Relaxed surfaces of BaIn2Te4 (I422)

Miller indices refer to the conventional cell with roughly a = 8.6 Å, c = 7.2 Å. A slab's termination, or an adsorbate's site, needn't be the most stable one. Unless it was free, the lattice is the bulk crystal's, which may come from another functional.

A (100) slab (4 Ba, 8 In and 16 Te atoms), relaxed in r2SCAN+rVV10:
28
Lattice="7.121 0 0 0 8.5704 0 0 0 31.7402" pbc="T T F"
Te 5.264 1.581 7.848
Te 1.857 6.989 7.848
In 0 0 9.232
In 3.56 0 9.417
Ba 3.56 4.285 9.552
Te 1.72 1.549 10.89
Te 5.401 7.021 10.89
Te 5.335 2.744 12.212
Te 1.786 5.826 12.212
Ba 0 0 13.689
In 0 4.285 13.751
In 3.56 4.285 13.762
Te 1.777 2.733 15.284
Te 5.344 5.837 15.284
Te 5.337 1.552 16.456
Te 1.784 7.019 16.456
In 0 0 17.979
In 3.56 0 17.99
Ba 3.56 4.285 18.051
Te 1.775 1.541 19.528
Te 5.346 7.029 19.528
Te 5.28 2.736 20.851
Te 1.841 5.834 20.851
Ba 0 0 22.188
In 0 4.285 22.324
In 3.56 4.285 22.508
Te 1.704 2.704 23.892
Te 5.417 5.866 23.892

A (310) slab (4 Ba, 8 In and 16 Te atoms), relaxed in r2SCAN+rVV10 with the first 11 atoms held:
28
Lattice="7.121 0 0 -3.5605 13.5509 0 0 0 27.8324" pbc="T T F"
Te -1.78 11.22 11.802
In 0 4.065 12.561
In 3.56 4.065 12.561
Te 1.78 10.461 13.32
Te 1.78 6.016 13.537
Ba 3.56 0 13.916
Te -1.78 7.535 14.296
Te 5.341 3.09 14.512
In 0 9.486 15.271
In 3.56 9.486 15.271
Te 1.78 2.331 16.031
Te -1.93 13.051 7.829
Ba -0.07 2.387 8.838
Te 1.813 10.076 8.799
In -0.086 11.942 9.678
In 3.493 12.056 9.872
Te 5.334 5.018 10.473
Te 5.169 0.437 10.707
Ba 3.539 8.194 11.425
Te 1.799 2.119 11.525
Te -1.775 11.401 16.2
Ba 0.064 5.298 16.637
Te 1.712 13.022 16.916
Te 1.762 8.4 17.133
In -0.001 1.265 18.031
In 3.572 1.394 18.096
Te 5.419 3.375 18.864
Te 1.785 0.46 19.939
